Relaxed structures from a DFT study of interstitial As in Al7BN8 (Cm)

They can include metastable forms and reference structures, such as a clean host or a free molecule. Learned potentials proposed many of the starting structures, and made any amorphous part.

A periodic cell (Al42AsB6N48, charge -3), relaxed in r2SCAN:
97
Lattice="9.7657 0 0.0055 4.8829 -9.1373 0.0027 -0.0177 0 -10.5579" pbc="T T T"
Al 9.925 -9.132 -10.532
Al 9.754 -6.063 -10.52
N 12.87 -6.086 -10.516
Al 4.97 -6.037 -10.543
N 7.993 -3.008 -10.543
N 5.506 -7.6 -9.703
Al 7.395 -7.61 -9.744
Al 2.506 -1.501 -9.743
N 5.507 -1.548 -9.652
N 10.388 -1.496 -9.689
N 10.389 -7.579 -9.618
Al 12.259 -7.579 -9.637
Al 2.481 -4.599 -9.633
N 10.374 -4.554 -9.635
N 5.488 -4.5 -9.646
Al 7.364 -4.485 -9.633
Al 7.376 -1.527 -9.647
N 7.941 -7.694 -7.922
Al 4.947 -7.572 -7.929
Al 4.962 -4.546 -7.882
Al 9.853 -4.486 -7.885
Al 4.961 -1.509 -7.893
Al 9.823 -1.505 -7.922
N 3.051 -1.408 -7.929
Al 9.857 -7.617 -7.834
N 12.808 -7.46 -7.802
N 3.057 -4.651 -7.812
N 7.944 -4.403 -7.802
N 7.92 -1.633 -7.82
N 5.687 -9.104 -7.192
B 7.314 -9.113 -7.168
N 5.589 -6.074 -7.079
N 10.61 -6 -7.085
Al 7.414 -6.096 -7.038
B 12.294 -6.029 -6.999
Al 2.527 -2.977 -6.991
N 5.723 -3.043 -7.033
B 7.365 -3.022 -6.998
N 10.446 -2.978 -7.012
N 5.529 -0.029 -7.006
Al 12.266 -9.115 -6.941
N 7.682 -9.126 -5.723
N 12.94 -5.983 -5.492
Al 9.818 -5.842 -5.394
N 7.913 -3.022 -5.424
Al 0.396 -0.013 -5.36
N 7.968 -6.064 -5.279
Al 5.032 -6.014 -5.338
Al 5.045 -3.05 -5.273
N 3.172 -2.99 -5.259
Al 9.803 -2.94 -5.282
Al 4.652 -0.154 -5.257
N 8.254 -0.062 -5.332
N 5.464 -7.554 -4.369
As 10.707 -7.578 -4.373
Al 12.939 -7.635 -4.365
N 5.544 -4.563 -4.353
Al 7.405 -4.553 -4.353
Al 2.524 -4.528 -4.394
N 10.392 -4.423 -4.377
N 5.586 -1.572 -4.402
Al 7.425 -1.434 -4.386
Al 7.534 -7.672 -4.288
N 10.473 -1.513 -4.337
Al 2.59 -1.478 -4.237
N 3.598 -0.004 -3.48
Al 4.836 -1.408 -2.662
Al 9.837 -4.612 -2.583
Al 4.924 -4.488 -2.59
Al 9.907 -1.522 -2.58
Al 5.17 -7.57 -2.504
N 3.022 -4.562 -2.546
N 7.93 -4.574 -2.525
N 7.985 -1.355 -2.528
N 13.011 -7.762 -2.421
Al 9.601 -7.68 -2.43
N 7.743 -7.182 -2.368
N 2.96 -1.962 -2.381
Al 2.595 -0.067 -1.866
N 5.531 -2.966 -1.755
N 10.679 -9.134 -1.674
B 12.289 -9.114 -1.719
Al 12.253 -6.177 -1.72
N 10.4 -6.111 -1.659
N 5.68 -5.945 -1.694
B 7.304 -5.942 -1.682
B 2.432 -3.15 -1.696
N 10.552 -3.107 -1.72
Al 7.369 -2.959 -1.729
N 0.751 -0.021 -1.728
N 8.068 -9.127 -0.061
N 12.808 -9.128 -0.071
N 7.879 -5.994 -0.064
N 2.991 -3.109 -0.087
Al 4.927 -9.122 -0.037
Al 4.882 -3.018 -0.045
Al 9.88 -3.043 -0.003

A periodic cell (Al42AsB6N48, charge -3, atomic moments summing to 0.9 μB), relaxed in r2SCAN:
97
Lattice="9.7657 0 0.0055 4.8829 -9.1373 0.0027 -0.0177 0 -10.5579" pbc="T T T"
Al 4.912 -3.058 -10.552
Al 9.905 -9.121 -10.549
N 12.909 -6.175 -10.484
Al 5.005 -6.128 -10.509
Al 9.79 -6.115 -10.525
Al 9.715 -0.046 -10.496
Al 7.395 -4.578 -9.773
Al 7.399 -1.487 -9.818
Al 7.382 -7.669 -9.671
N 10.468 -4.605 -9.672
Al 2.569 -1.523 -9.694
N 5.495 -1.538 -9.652
N 10.5 -1.549 -9.71
N 5.507 -7.658 -9.626
N 10.427 -7.615 -9.607
Al 2.554 -4.639 -9.63
N 5.504 -4.559 -9.612
Al 12.352 -7.751 -9.54
N 8.296 -0.439 -8.498
N 8.155 -4.979 -8.114
As 7.899 -2.89 -7.973
Al 9.873 -1.493 -7.954
Al 4.882 -7.688 -7.863
Al 9.961 -4.582 -7.885
N 7.942 -7.835 -7.83
Al 9.852 -7.609 -7.846
N 3.048 -4.626 -7.768
Al 4.953 -4.6 -7.805
Al 4.977 -1.516 -7.835
N 3.072 -1.427 -7.837
N 12.781 -7.246 -7.676
N 10.456 -9.131 -6.983
Al 12.292 -8.965 -7.024
Al 7.392 -6.23 -7.011
N 5.553 -6.133 -6.99
N 10.614 -6.076 -6.969
N 0.883 -0.02 -7.019
B 2.49 -0.021 -7.047
B 12.239 -6.017 -6.949
Al 2.552 -3.003 -6.918
N 10.497 -3.044 -6.924
N 5.467 -3.065 -6.785
B 6.959 -2.844 -6.386
N 3 -0.026 -5.518
N 12.916 -9.121 -5.286
Al 4.888 -6.108 -5.266
N 7.992 -6.145 -5.256
Al 9.869 -6.088 -5.254
N 12.761 -6.032 -5.337
Al 0.157 -0.013 -5.279
Al 4.865 -0.009 -5.267
Al 9.763 -3.047 -5.236
Al 4.86 -3.061 -5.071
N 7.804 -3.082 -5.107
N 3.045 -3.013 -5.128
N 5.515 -7.609 -4.355
N 10.389 -7.632 -4.371
Al 12.27 -7.613 -4.391
Al 7.411 -7.702 -4.329
Al 7.344 -4.696 -4.294
N 5.467 -4.63 -4.296
N 10.347 -4.565 -4.319
Al 2.454 -4.535 -4.295
N 5.471 -1.491 -4.317
N 10.37 -1.536 -4.332
Al 2.499 -1.45 -4.271
Al 7.348 -1.438 -4.345
N 12.816 -7.728 -2.584
Al 4.971 -7.644 -2.572
Al 9.798 -7.631 -2.597
Al 4.9 -1.509 -2.553
Al 9.848 -1.515 -2.556
N 7.925 -1.366 -2.572
N 7.902 -7.393 -2.488
N 7.916 -4.731 -2.512
Al 4.937 -4.594 -2.526
Al 9.825 -4.615 -2.542
N 3.036 -4.51 -2.472
N 3.02 -1.795 -2.425
N 10.581 -9.132 -1.759
B 12.246 -9.12 -1.798
Al 7.393 -3.036 -1.817
Al 2.53 -0.015 -1.8
Al 12.276 -6.159 -1.657
N 5.697 -6.103 -1.705
B 7.375 -6.104 -1.704
N 10.435 -6.136 -1.705
B 2.482 -3.11 -1.688
N 10.605 -3.087 -1.745
N 5.553 -3.047 -1.731
N 0.672 -0.008 -1.695
N 12.736 -9.12 -0.357
N 7.893 -6.126 -0.18
N 8.08 -3.06 -0.155
N 3.053 -3.11 -0.11
Al 9.945 -3.071 0.003
N 3.174 -0.003 -0.036

A periodic cell (Al42AsB6N48, charge -1), relaxed in r2SCAN:
97
Lattice="9.7657 0 0.0055 4.8829 -9.1373 0.0027 -0.0177 0 -10.5579" pbc="T T T"
N 8.019 -9.128 -10.546
Al 9.88 -9.109 -10.544
Al 4.994 -6.123 -10.53
Al 9.753 -6.088 -10.544
N 12.898 -6.119 -10.534
Al 9.723 -0.031 -10.523
Al 7.373 -4.582 -9.809
Al 7.364 -1.492 -9.831
Al 2.537 -4.598 -9.668
N 10.454 -4.588 -9.693
Al 2.552 -1.513 -9.673
N 5.472 -1.536 -9.661
N 10.482 -1.523 -9.706
N 5.482 -7.657 -9.624
Al 7.368 -7.652 -9.64
N 10.38 -7.587 -9.621
Al 12.278 -7.627 -9.618
N 5.485 -4.553 -9.643
N 8.2 -0.742 -8.309
N 8.12 -5.081 -8.157
As 7.939 -2.956 -8.071
Al 4.906 -7.654 -7.858
Al 9.822 -7.605 -7.854
Al 9.914 -4.575 -7.915
Al 4.964 -1.504 -7.857
Al 9.904 -1.504 -7.938
N 7.919 -7.876 -7.783
N 12.782 -7.289 -7.756
N 3.052 -4.634 -7.801
Al 4.951 -4.607 -7.846
N 3.063 -1.439 -7.8
N 10.436 -9.134 -6.987
Al 12.264 -8.931 -7.031
Al 7.369 -6.256 -7.016
N 5.537 -6.12 -6.989
N 10.613 -6.078 -7.001
B 12.225 -6.035 -6.998
N 0.874 -0.013 -7.006
B 2.468 -0.03 -7.007
Al 2.532 -3.038 -6.94
N 10.485 -3.046 -6.926
N 5.543 -3.062 -6.78
B 6.983 -3.023 -6.435
N 12.738 -6.056 -5.373
N 2.981 -0.028 -5.382
N 12.874 -9.128 -5.296
Al 4.856 -6.102 -5.277
N 7.984 -6.11 -5.279
Al 9.868 -6.084 -5.278
Al 9.749 -3.048 -5.257
Al 0.114 -0.013 -5.286
Al 4.862 -0.002 -5.279
N 7.758 -3.06 -5.172
N 3.053 -3.047 -5.168
Al 4.862 -3.057 -5.068
N 5.48 -7.606 -4.369
Al 7.359 -7.617 -4.382
N 10.364 -7.631 -4.377
Al 12.244 -7.615 -4.392
Al 7.319 -4.692 -4.3
Al 2.436 -4.553 -4.332
N 5.453 -4.63 -4.31
N 10.326 -4.557 -4.341
Al 2.44 -1.541 -4.335
N 5.456 -1.477 -4.32
N 10.332 -1.539 -4.343
Al 7.324 -1.412 -4.314
N 12.786 -7.717 -2.577
Al 4.935 -7.639 -2.588
Al 9.816 -7.601 -2.597
N 7.903 -7.519 -2.56
Al 9.817 -4.593 -2.561
Al 9.818 -1.507 -2.561
N 7.906 -1.36 -2.557
N 7.904 -4.755 -2.537
Al 4.923 -4.594 -2.541
N 3.021 -4.458 -2.509
N 3.019 -1.648 -2.511
Al 4.922 -1.511 -2.549
N 10.565 -9.117 -1.753
B 12.223 -9.091 -1.765
Al 7.372 -3.052 -1.832
N 10.605 -3.052 -1.765
N 5.527 -9.135 -1.708
N 5.689 -6.119 -1.734
B 7.343 -6.142 -1.738
N 10.416 -6.107 -1.717
Al 12.254 -6.108 -1.691
B 2.455 -3.057 -1.726
N 5.534 -3.05 -1.747
Al 2.481 -0.002 -1.697
N 12.726 -9.089 -0.288
N 7.862 -6.148 -0.228
N 3.033 -3.06 -0.156
N 8.072 -3.05 -0.193
Al 4.908 -3.051 -0.013
Al 9.929 -3.05 -0.003

A periodic cell (Al42AsB6N48, charge +1), relaxed in r2SCAN:
97
Lattice="9.7657 0 0.0055 4.8829 -9.1373 0.0027 -0.0177 0 -10.5579" pbc="T T T"
Al 4.995 0 -10.553
Al 4.974 -6.064 -10.549
Al 9.721 -6.083 -10.547
N 12.876 -6.085 -10.525
Al 4.838 -3.055 -10.55
N 7.993 -3.054 -10.527
Al 9.857 -3.073 -10.545
Al 7.331 -7.575 -9.768
Al 2.45 -1.563 -9.769
N 10.392 -7.6 -9.672
Al 12.239 -7.592 -9.689
N 5.508 -1.537 -9.674
Al 7.355 -1.547 -9.692
N 5.429 -7.616 -9.647
Al 2.457 -4.61 -9.636
N 10.338 -4.602 -9.607
N 5.456 -4.536 -9.61
Al 7.341 -4.531 -9.632
N 10.313 -1.521 -9.644
N 8.056 -7.166 -8.107
N 3.173 -1.966 -8.103
Al 4.792 -7.541 -7.894
Al 9.85 -7.469 -7.928
Al 4.968 -1.667 -7.93
Al 9.674 -1.596 -7.892
N 12.655 -7.526 -7.789
N 2.997 -4.822 -7.779
Al 4.9 -4.589 -7.844
Al 9.783 -4.549 -7.84
N 7.879 -4.316 -7.772
N 7.77 -1.611 -7.793
As 2.241 0.001 -7.775
N 5.341 -9.136 -7.016
N 5.507 -6.108 -6.997
N 10.586 -6.062 -6.969
B 12.182 -6.089 -6.985
Al 7.344 -5.937 -6.993
Al 2.461 -3.201 -6.995
N 5.702 -3.076 -6.974
B 7.301 -3.049 -6.988
N 10.389 -3.03 -6.995
Al 7.354 -0.001 -6.953
N 5.058 0 -6.865
B 3.571 -0.001 -6.368
N 12.765 -6.094 -5.384
N 7.881 -3.043 -5.387
Al 4.887 -6.097 -5.271
N 8.003 -6.099 -5.266
N 3.121 -3.04 -5.269
Al 9.769 -3.041 -5.268
Al 9.884 -6.07 -5.234
Al 5.002 -3.068 -5.238
Al 0.026 0 -5.21
N 7.875 0 -5.206
N 3.273 -0.001 -4.981
Al 5.166 0 -4.936
N 5.5 -7.613 -4.357
N 5.504 -4.61 -4.356
Al 7.382 -4.591 -4.361
Al 2.499 -4.547 -4.363
N 10.386 -4.527 -4.353
N 10.384 -1.523 -4.355
Al 12.302 -7.578 -4.296
Al 7.382 -7.531 -4.279
N 10.455 -7.533 -4.263
Al 2.5 -1.608 -4.282
N 5.572 -1.604 -4.266
Al 7.419 -1.56 -4.298
Al 4.974 -7.622 -2.554
Al 4.957 -4.564 -2.581
Al 9.839 -4.574 -2.578
Al 9.858 -1.516 -2.552
N 12.835 -7.737 -2.485
Al 9.84 -7.567 -2.516
N 7.927 -7.453 -2.489
N 7.925 -4.68 -2.541
N 3.044 -4.46 -2.543
N 3.044 -1.686 -2.492
Al 4.957 -1.57 -2.519
N 7.954 -1.403 -2.487
N 5.714 0.001 -1.75
N 5.701 -6.081 -1.74
B 7.344 -6.052 -1.718
N 10.433 -6.062 -1.685
Al 12.27 -6.08 -1.69
B 2.461 -3.088 -1.72
N 5.55 -3.074 -1.687
Al 7.387 -3.059 -1.693
N 10.584 -3.055 -1.737
N 0.683 0 -1.714
Al 2.518 -0.001 -1.725
B 7.359 -0.001 -1.715
N 7.841 -6.037 -0.198
N 2.959 -3.102 -0.199
N 7.872 -0.001 -0.136
N 3.149 0 -0.017
Al 9.759 0 -0.004

A periodic cell (Al42AsB6N48, charge +3), relaxed in r2SCAN:
97
Lattice="9.7657 0 0.0055 4.8829 -9.1373 0.0027 -0.0177 0 -10.5579" pbc="T T T"
Al 5.034 -6.094 -10.544
N 8.003 -3.061 -10.546
Al 9.87 -3.086 -10.521
N 3.118 0.001 -10.464
Al 12.349 -7.693 -9.894
N 10.516 -7.592 -9.807
Al 7.407 -7.541 -9.745
Al 7.347 -4.523 -9.658
Al 2.44 -1.553 -9.703
N 5.465 -1.555 -9.652
Al 7.341 -1.573 -9.704
N 5.527 -7.658 -9.612
Al 2.48 -4.659 -9.624
N 10.362 -4.63 -9.589
N 5.469 -4.549 -9.612
N 10.342 -1.528 -9.598
N 8.441 -7.077 -8.14
N 12.665 -7.797 -8.03
Al 10.659 -7.317 -8.024
Al 4.796 -7.61 -7.917
Al 4.959 -1.604 -7.907
Al 9.678 -1.635 -7.884
Al 4.97 -4.61 -7.838
Al 9.748 -4.547 -7.848
N 7.852 -4.354 -7.782
N 3.026 -1.693 -7.838
N 7.778 -1.701 -7.802
N 3.055 -4.741 -7.714
B 8.713 -8.262 -7.495
N 10.015 -8.939 -7.096
N 5.53 -6.178 -7.014
Al 7.377 -5.973 -7.007
N 5.652 -3.053 -6.984
B 7.283 -3.067 -6.993
N 10.362 -3.046 -6.968
N 0.582 -0.072 -6.969
Al 7.368 -0.097 -7.013
N 10.698 -5.902 -6.875
Al 2.417 -3.178 -6.912
As 2.386 -0.248 -6.857
B 12.162 -5.679 -6.698
N 12.756 -6.042 -5.352
N 7.818 -3.058 -5.403
Al 4.893 -6.103 -5.267
N 7.966 -6.138 -5.271
N 7.871 -0.002 -5.277
Al 9.834 -6.078 -5.199
N 3.07 -3.057 -5.206
Al 4.954 -3.071 -5.232
Al 9.704 -3.064 -5.243
Al 4.86 -0.002 -5.159
N 2.942 -0.116 -5.099
Al 9.734 -0.028 -5.141
N 5.442 -7.619 -4.35
N 10.347 -7.627 -4.351
N 5.477 -4.609 -4.359
Al 7.349 -4.606 -4.363
N 5.456 -1.521 -4.364
Al 7.325 -1.537 -4.356
Al 7.31 -7.557 -4.261
Al 12.214 -7.626 -4.341
Al 2.461 -4.529 -4.265
N 10.351 -4.542 -4.326
N 10.313 -1.567 -4.321
Al 2.409 -1.676 -4.173
Al 4.952 -4.577 -2.57
Al 9.811 -4.581 -2.556
Al 4.943 -1.566 -2.556
N 7.894 -1.423 -2.551
N 12.789 -7.752 -2.534
Al 4.932 -7.636 -2.549
Al 9.839 -7.605 -2.549
N 7.924 -7.499 -2.487
N 7.903 -4.705 -2.545
N 3.039 -4.443 -2.482
Al 9.799 -1.534 -2.529
N 3.031 -1.695 -2.417
B 7.34 -0.064 -1.764
N 5.693 -0.029 -1.761
N 5.709 -6.104 -1.743
B 7.337 -6.068 -1.728
N 10.43 -6.082 -1.726
Al 12.265 -6.092 -1.703
B 2.447 -3.08 -1.668
N 5.538 -3.071 -1.707
Al 7.373 -3.071 -1.714
N 10.579 -3.061 -1.704
N 0.672 -0.015 -1.718
Al 2.506 -0.009 -1.669
N 7.864 -6.04 -0.192
N 7.917 -0.101 -0.235
N 2.967 -3.098 -0.086
Al 9.767 -6.092 -0.019
N 12.959 -6.099 0.008
Al 4.866 -3.075 -0.006
Al 0.038 -0.036 -0.008
Al 5.022 -0.005 -0.002

A periodic cell (Al42AsB6N48, charge -2, atomic moments summing to 0.5 μB), relaxed in r2SCAN:
97
Lattice="9.7657 0 0.0055 4.8829 -9.1373 0.0027 -0.0177 0 -10.5579" pbc="T T T"
N 8.029 -9.136 -10.544
Al 9.897 -9.118 -10.549
N 12.901 -6.165 -10.511
Al 4.996 -6.133 -10.523
Al 9.772 -6.11 -10.535
Al 9.677 -0.046 -10.473
Al 7.381 -4.593 -9.815
Al 7.383 -1.494 -9.825
Al 2.546 -4.626 -9.663
N 10.463 -4.598 -9.697
Al 2.555 -1.518 -9.666
N 5.477 -1.541 -9.656
N 10.491 -1.548 -9.71
N 5.496 -7.655 -9.626
Al 7.369 -7.663 -9.64
Al 12.327 -7.728 -9.558
N 10.404 -7.606 -9.615
N 5.492 -4.56 -9.637
N 8.301 -0.45 -8.51
N 8.154 -5.032 -8.178
As 7.89 -2.921 -7.997
Al 9.861 -1.499 -7.955
Al 4.866 -7.687 -7.869
Al 9.836 -7.604 -7.853
Al 9.946 -4.582 -7.911
N 7.925 -7.853 -7.787
N 3.035 -4.622 -7.8
Al 4.939 -4.599 -7.829
Al 4.968 -1.519 -7.838
N 3.057 -1.415 -7.799
N 12.764 -7.246 -7.694
N 10.443 -9.131 -6.996
Al 12.281 -8.964 -7.05
Al 7.371 -6.219 -7.034
N 5.535 -6.129 -7.002
N 10.601 -6.072 -6.984
B 12.217 -6.018 -6.971
N 0.874 -0.022 -7.005
B 2.465 -0.03 -7.02
Al 2.532 -3.021 -6.937
N 10.479 -3.048 -6.933
N 5.457 -3.066 -6.797
B 6.949 -2.882 -6.413
N 12.739 -6.038 -5.354
N 2.985 -0.025 -5.379
N 12.888 -9.121 -5.303
Al 4.86 -6.1 -5.284
N 7.98 -6.108 -5.287
Al 9.86 -6.081 -5.271
Al 9.731 -3.049 -5.254
Al 0.121 -0.011 -5.285
Al 4.867 -0.007 -5.288
N 3.036 -3.045 -5.156
Al 4.851 -3.06 -5.085
N 7.778 -3.068 -5.121
N 5.485 -7.604 -4.365
Al 7.36 -7.613 -4.389
N 10.365 -7.632 -4.382
Al 12.248 -7.612 -4.407
Al 7.327 -1.43 -4.353
Al 7.321 -4.678 -4.312
N 5.449 -4.63 -4.309
N 10.328 -4.56 -4.332
Al 2.433 -4.549 -4.316
Al 2.441 -1.537 -4.33
N 5.448 -1.482 -4.325
N 10.339 -1.536 -4.339
N 12.786 -7.718 -2.598
Al 4.933 -7.648 -2.582
Al 9.813 -7.611 -2.603
N 7.901 -7.528 -2.562
Al 9.812 -4.605 -2.558
Al 4.918 -1.521 -2.557
Al 9.809 -1.504 -2.561
N 7.896 -1.365 -2.581
N 7.899 -4.769 -2.533
Al 4.925 -4.599 -2.541
N 3.02 -4.467 -2.49
N 3.015 -1.658 -2.503
N 10.549 -9.127 -1.773
B 12.217 -9.117 -1.801
Al 7.377 -3.053 -1.834
N 10.6 -3.06 -1.769
N 5.69 -6.122 -1.73
B 7.348 -6.145 -1.739
N 10.419 -6.12 -1.717
Al 12.259 -6.136 -1.673
B 2.458 -3.068 -1.72
N 5.538 -3.056 -1.743
N 0.634 -0.004 -1.687
Al 2.471 -0.01 -1.687
N 12.701 -9.116 -0.358
N 7.875 -6.159 -0.227
N 8.075 -3.065 -0.181
N 3.04 -3.074 -0.148
Al 4.915 -3.055 -0.006
Al 9.94 -3.064 -0.01

A periodic cell (Al42AsB6N48, atomic moments summing to 0.6 μB), relaxed in r2SCAN:
97
Lattice="9.7657 0 0.0055 4.8829 -9.1373 0.0027 -0.0177 0 -10.5579" pbc="T T T"
Al 0.005 -0.004 -10.553
N 8.046 -9.134 -10.539
Al 9.907 -9.114 -10.523
Al 5.025 -6.114 -10.525
Al 9.772 -6.089 -10.549
N 12.929 -6.096 -10.536
Al 7.407 -4.603 -9.812
Al 7.406 -1.489 -9.813
Al 2.561 -4.583 -9.677
N 10.479 -4.583 -9.702
Al 2.562 -1.51 -9.678
N 10.481 -1.509 -9.703
Al 7.402 -7.655 -9.632
N 5.513 -7.65 -9.614
N 10.396 -7.578 -9.611
Al 12.285 -7.576 -9.629
N 5.516 -4.549 -9.623
N 5.515 -1.541 -9.624
N 8.19 -5.115 -8.162
N 8.194 -0.965 -8.171
As 7.876 -3.042 -8.008
Al 9.98 -4.661 -7.93
Al 9.982 -1.429 -7.93
N 7.937 -7.88 -7.77
Al 4.953 -7.61 -7.847
Al 9.836 -7.62 -7.843
N 12.819 -7.348 -7.766
N 3.044 -4.645 -7.797
Al 4.949 -4.594 -7.837
Al 4.951 -1.498 -7.837
N 3.046 -1.448 -7.797
N 5.771 -9.113 -6.981
Al 12.283 -8.974 -7.001
Al 7.4 -6.254 -7.002
N 5.566 -6.088 -6.98
N 10.651 -6.116 -6.981
B 12.251 -6.082 -6.976
Al 2.492 -3.046 -6.959
N 10.381 -3.045 -6.983
B 2.484 -0.008 -6.98
N 5.567 -0.003 -6.979
N 5.554 -3.046 -6.764
B 6.978 -3.045 -6.357
N 12.761 -6.07 -5.376
N 2.996 -0.022 -5.382
Al 5.002 -9.136 -5.262
Al 9.762 -9.136 -5.263
N 12.885 -9.13 -5.265
Al 4.879 -6.094 -5.266
N 8.002 -6.1 -5.266
Al 9.884 -6.093 -5.26
N 3.027 -3.046 -5.196
Al 9.736 -3.046 -5.242
Al 4.844 -3.047 -5.058
N 7.764 -3.047 -5.119
N 5.501 -7.594 -4.361
Al 7.38 -7.612 -4.372
N 10.384 -7.634 -4.359
Al 12.263 -7.618 -4.37
Al 7.326 -4.693 -4.271
Al 2.45 -4.558 -4.335
N 5.458 -4.616 -4.303
N 10.342 -4.553 -4.349
Al 2.449 -1.535 -4.335
N 5.458 -1.477 -4.303
N 10.341 -1.538 -4.349
Al 7.327 -1.4 -4.271
N 12.81 -7.716 -2.551
Al 4.958 -7.626 -2.582
Al 9.841 -7.604 -2.58
N 7.929 -7.516 -2.553
Al 9.839 -4.591 -2.562
Al 9.84 -1.499 -2.561
N 7.926 -4.748 -2.517
Al 4.94 -4.582 -2.529
N 3.038 -4.446 -2.513
N 3.037 -1.648 -2.514
Al 4.94 -1.51 -2.529
N 7.927 -1.346 -2.517
Al 7.399 -3.046 -1.802
N 10.623 -3.045 -1.769
N 5.558 -9.126 -1.717
Al 7.394 -9.135 -1.694
N 10.597 -9.118 -1.726
B 12.249 -9.089 -1.73
N 5.714 -6.109 -1.728
B 7.367 -6.141 -1.732
N 10.441 -6.102 -1.716
Al 12.277 -6.097 -1.691
B 2.478 -3.048 -1.734
N 5.561 -3.046 -1.727
N 12.766 -9.075 -0.224
N 7.884 -6.155 -0.225
N 3.056 -3.047 -0.152
N 8.096 -3.046 -0.151
Al 4.937 -3.046 0.003
Al 9.96 -3.046 -0.016

A periodic cell (Al42AsB6N48, charge +2, atomic moments summing to 0.7 μB), relaxed in r2SCAN:
97
Lattice="9.7657 0 0.0055 4.8829 -9.1373 0.0027 -0.0177 0 -10.5579" pbc="T T T"
Al 5.027 -6.085 -10.541
N 12.931 -6.097 -10.545
N 8.011 -3.065 -10.545
Al 9.877 -3.081 -10.528
N 3.112 -0.003 -10.49
Al 12.321 -7.68 -9.868
N 10.483 -7.588 -9.8
Al 7.403 -7.564 -9.718
Al 2.451 -1.572 -9.742
Al 7.362 -1.564 -9.715
N 5.507 -1.547 -9.692
N 5.515 -7.644 -9.616
Al 2.485 -4.645 -9.625
N 10.365 -4.624 -9.592
N 5.464 -4.538 -9.612
Al 7.345 -4.522 -9.648
N 10.341 -1.52 -9.612
N 8.382 -7.213 -8.072
N 12.628 -7.785 -8.019
Al 10.547 -7.368 -8.001
N 3.14 -1.839 -8.036
Al 4.775 -7.602 -7.913
Al 4.986 -1.642 -7.949
Al 9.68 -1.604 -7.885
Al 4.952 -4.602 -7.838
Al 9.757 -4.537 -7.848
N 7.863 -4.384 -7.783
N 7.776 -1.712 -7.808
N 3.037 -4.758 -7.718
B 8.628 -8.42 -7.417
N 10.007 -9.007 -7.063
N 5.523 -6.163 -7.02
Al 7.376 -6.009 -7
N 5.68 -3.07 -6.983
B 7.293 -3.079 -6.992
N 10.371 -3.036 -6.987
Al 7.38 -0.1 -7.008
N 0.493 -0.02 -6.994
N 10.672 -5.918 -6.888
Al 2.443 -3.136 -6.949
B 12.149 -5.7 -6.72
As 2.322 -0.45 -6.732
N 12.755 -6.038 -5.361
N 7.842 -3.05 -5.403
N 12.745 -9.133 -5.259
Al 4.893 -6.094 -5.276
N 7.966 -6.115 -5.258
Al 9.727 -3.043 -5.257
Al 9.832 -6.066 -5.202
Al 4.968 -3.062 -5.239
N 3.088 -3.046 -5.22
Al 9.732 -0.004 -5.165
Al 9.761 -9.124 -5.113
N 3.02 -0.019 -4.924
N 5.484 -4.603 -4.362
Al 7.357 -4.589 -4.363
N 5.481 -1.528 -4.353
Al 7.339 -1.534 -4.35
N 5.435 -7.599 -4.343
N 10.372 -7.592 -4.335
Al 12.226 -7.61 -4.339
Al 2.468 -4.517 -4.29
N 10.357 -4.526 -4.333
N 10.32 -1.544 -4.328
Al 7.314 -7.528 -4.235
Al 2.432 -1.631 -4.199
Al 4.954 -4.573 -2.576
Al 9.815 -4.567 -2.563
Al 4.941 -1.562 -2.561
N 12.789 -7.743 -2.527
Al 4.929 -7.625 -2.548
Al 9.836 -7.587 -2.547
N 7.92 -7.454 -2.455
N 7.908 -4.695 -2.538
N 3.041 -4.448 -2.507
Al 9.808 -1.523 -2.54
N 7.902 -1.415 -2.543
N 3.028 -1.704 -2.427
N 5.692 -0.017 -1.769
B 7.343 -0.048 -1.761
N 5.706 -6.094 -1.738
B 7.343 -6.072 -1.712
N 10.432 -6.066 -1.722
Al 12.267 -6.081 -1.702
B 2.46 -3.078 -1.685
N 5.543 -3.068 -1.715
Al 7.377 -3.064 -1.711
N 10.579 -3.053 -1.715
N 0.675 -0.005 -1.724
Al 2.51 0.001 -1.688
N 7.859 -6.041 -0.161
N 7.918 -0.076 -0.233
N 2.966 -3.111 -0.139
Al 9.76 -6.084 -0.019
Al 4.865 -3.066 -0.013
Al 0.039 -0.019 -0.009
Al 5.014 -0.004 -0.01
